Relaxed surfaces of In2Se3 (P-3m1)

Miller indices refer to the conventional cell with roughly a = 4.0 Å, c = 9.9 Å. A slab's termination, or an adsorbate's site, needn't be the most stable one. Unless it was free, the lattice is the bulk crystal's, which may come from another functional.

A (0001) slab (4 In and 6 Se atoms), relaxed in r2SCAN+rVV10 with the first 4 atoms held:
10
Lattice="3.9152 0 0 -1.9576 3.3906 0 0 0 29.9518" pbc="T T F"
In 0 2.26 12.165
Se 1.958 1.13 13.483
Se 0 2.26 16.468
In 1.958 1.13 17.787
Se 0 2.26 7.077
In 1.958 1.13 8.428
Se 0 0 10.294
Se 0 0 19.658
In 0 2.26 21.524
Se 1.958 1.13 22.875

A (0001) slab (6 In and 9 Se atoms), relaxed in r2SCAN+rVV10 with the first 5 atoms held:
15
Lattice="3.9152 0 0 -1.9576 3.3906 0 0 0 39.2502" pbc="T T F"
Se 0 2.26 16.468
In 1.958 1.13 17.787
Se 0 0 19.625
In 0 2.26 21.464
Se 1.958 1.13 22.782
Se 0 2.26 6.838
In 1.958 1.13 8.189
Se 0 0 10.054
In 0 2.26 11.919
Se 1.958 1.13 13.268
Se 0 2.26 25.982
In 1.958 1.13 27.331
Se 0 0 29.196
In 0 2.26 31.061
Se 1.958 1.13 32.412

A (0001) slab (2 In and 3 Se atoms), relaxed in RPBE with the first atom held:
5
Lattice="3.9152 0 0 -1.9576 3.3906 0 0 0 20.8082" pbc="T T F"
Se 0 0 10.404
Se 0 2.26 7.061
In 1.958 1.13 8.474
In 0 2.26 12.334
Se 1.958 1.13 13.747

A (0001) slab with H added as an adsorbate (1 H, 6 In and 9 Se atoms), relaxed in RPBE with the first 9 atoms held:
16
Lattice="0 6.7813 0 -5.8728 3.3906 0 0 0 20.8082" pbc="T T F"
Se -3.915 2.26 5.811
Se 0 2.26 5.811
Se -1.958 5.651 5.811
In -1.958 1.13 7.224
In -3.915 4.521 7.224
In 0 4.521 7.224
Se 0 0 9.154
Se -1.958 3.391 9.154
Se -3.915 6.781 9.154
In -3.915 8.941 10.797
In -0.027 2.409 11.099
In -1.933 5.802 11.1
Se -2.012 1.352 12.529
Se -5.82 8.133 12.528
Se -3.917 4.75 12.782
H -3.918 6.071 13.467

A (0001) slab with H added as an adsorbate (1 H, 6 In and 9 Se atoms, net moment 0.6 μB), relaxed in RPBE with the first 9 atoms held:
16
Lattice="0 6.7813 0 -5.8728 3.3906 0 0 0 20.8082" pbc="T T F"
Se -3.915 2.26 5.811
Se 0 2.26 5.811
Se -1.958 5.651 5.811
In -1.958 1.13 7.224
In -3.915 4.521 7.224
In 0 4.521 7.224
Se 0 0 9.154
Se -1.958 3.391 9.154
Se -3.915 6.781 9.154
In -0.198 2.38 11.011
In -1.754 5.771 11.016
In -3.913 8.811 11.009
Se -3.912 4.525 12.254
Se -1.954 1.136 12.608
Se -5.87 7.915 12.608
H -3.908 4.539 13.741

A (0001) slab (6 In and 9 Se atoms), relaxed in RPBE with the first 9 atoms held:
15
Lattice="0 6.7813 0 -5.8728 3.3906 0 0 0 20.8082" pbc="T T F"
Se -3.915 2.26 5.811
Se 0 2.26 5.811
Se -1.958 5.651 5.811
In -1.958 1.13 7.224
In -3.915 4.521 7.224
In 0 4.521 7.224
Se 0 0 9.154
Se -1.958 3.391 9.154
Se -3.915 6.781 9.154
In -3.916 2.304 11.084
In 0 2.305 11.089
In -1.96 5.695 11.089
Se -1.959 1.174 12.498
Se -3.916 4.563 12.498
Se -0.001 4.565 12.498

A (0001) slab with C added as an adsorbate (1 C, 6 In and 9 Se atoms, net moment 0.1 μB), relaxed in RPBE with the first 9 atoms held:
16
Lattice="0 6.7813 0 -5.8728 3.3906 0 0 0 20.8082" pbc="T T F"
Se -3.915 2.26 5.811
Se 0 2.26 5.811
Se -1.958 5.651 5.811
In -1.958 1.13 7.224
In -3.915 4.521 7.224
In 0 4.521 7.224
Se 0 0 9.154
Se -1.958 3.391 9.154
Se -3.915 6.781 9.154
In -3.903 2.32 11.039
In -5.816 5.633 11.043
In -1.974 5.642 11.077
C -3.887 4.539 11.989
Se -1.941 1.159 12.524
Se -5.839 7.915 12.524
Se -3.932 4.506 13.76

A (0001) slab with C added as an adsorbate (1 C, 6 In and 9 Se atoms), relaxed in RPBE with the first 9 atoms held:
16
Lattice="0 6.7813 0 -5.8728 3.3906 0 0 0 20.8082" pbc="T T F"
Se -3.915 2.26 5.811
Se 0 2.26 5.811
Se -1.958 5.651 5.811
In -1.958 1.13 7.224
In -3.915 4.521 7.224
In 0 4.521 7.224
Se 0 0 9.154
Se -1.958 3.391 9.154
Se -3.915 6.781 9.154
In -3.904 2.256 10.95
In -1.969 5.645 10.935
In -5.871 5.663 10.953
Se -0.017 4.881 13.03
Se -1.651 7.711 13.034
Se -4.254 4.322 13.056
C -0.015 6.769 13.173

A (0001) slab with N added as an adsorbate (6 In, 1 N and 9 Se atoms, net moment 1 μB), relaxed in RPBE with the first 9 atoms held:
16
Lattice="0 6.7813 0 -5.8728 3.3906 0 0 0 20.8082" pbc="T T F"
Se -3.915 2.26 5.811
Se 0 2.26 5.811
Se -1.958 5.651 5.811
In -1.958 1.13 7.224
In -3.915 4.521 7.224
In 0 4.521 7.224
Se 0 0 9.154
Se -1.958 3.391 9.154
Se -3.915 6.781 9.154
In -0.197 2.37 11.024
In -1.727 5.759 11.041
In -3.896 8.787 11.044
Se -3.9 4.511 12.316
Se -1.934 1.117 12.631
Se -5.856 7.892 12.632
N -3.911 4.515 14.057

A (0001) slab (2 In and 3 Se atoms), relaxed in RPBE with the first atom held:
5
Lattice="3.9552 0 0 -1.9776 3.4253 0 0 0 20.8188" pbc="T T F"
Se 0 0 10.409
Se 0 2.284 7.095
In 1.978 1.142 8.487
In 0 2.284 12.332
Se 1.978 1.142 13.724

A (0001) slab with H added as an adsorbate (1 H, 6 In and 9 Se atoms, net moment 0.5 μB), relaxed in RPBE with the first 9 atoms held:
16
Lattice="0 6.8506 0 -5.9328 3.4253 0 0 0 20.8188" pbc="T T F"
Se -3.955 2.284 5.845
Se 0 2.284 5.845
Se -1.978 5.709 5.845
In -1.978 1.142 7.237
In -3.955 4.567 7.237
In 0 4.567 7.237
Se 0 0 9.159
Se -1.978 3.425 9.159
Se -3.955 6.851 9.159
In -0.205 2.409 11.007
In -1.76 5.835 11.018
In -3.949 8.894 11.006
Se -3.949 4.571 12.22
Se -1.971 1.148 12.593
Se -5.924 7.995 12.593
H -3.948 4.571 13.708

A (0001) slab (6 In and 9 Se atoms), relaxed in RPBE with the first 9 atoms held:
15
Lattice="0 6.8506 0 -5.9328 3.4253 0 0 0 20.8188" pbc="T T F"
Se -3.955 2.284 5.845
Se 0 2.284 5.845
Se -1.978 5.709 5.845
In -1.978 1.142 7.237
In -3.955 4.567 7.237
In 0 4.567 7.237
Se 0 0 9.159
Se -1.978 3.425 9.159
Se -3.955 6.851 9.159
In -3.957 2.287 11.091
In -5.931 5.706 11.092
In -1.983 5.706 11.088
Se -3.957 4.566 12.487
Se -0.002 4.566 12.479
Se -1.98 7.991 12.479

A (0001) slab with N added as an adsorbate (6 In, 1 N and 9 Se atoms, net moment 1 μB), relaxed in RPBE with the first 9 atoms held:
16
Lattice="0 6.8506 0 -5.9328 3.4253 0 0 0 20.8188" pbc="T T F"
Se -3.955 2.284 5.845
Se 0 2.284 5.845
Se -1.978 5.709 5.845
In -1.978 1.142 7.237
In -3.955 4.567 7.237
In 0 4.567 7.237
Se 0 0 9.159
Se -1.978 3.425 9.159
Se -3.955 6.851 9.159
In -0.209 2.397 11.022
In -1.738 5.82 11.037
In -3.939 8.867 11.041
Se -3.942 4.557 12.286
Se -5.918 7.972 12.616
Se -1.958 7.976 12.614
N -3.954 4.574 14.027
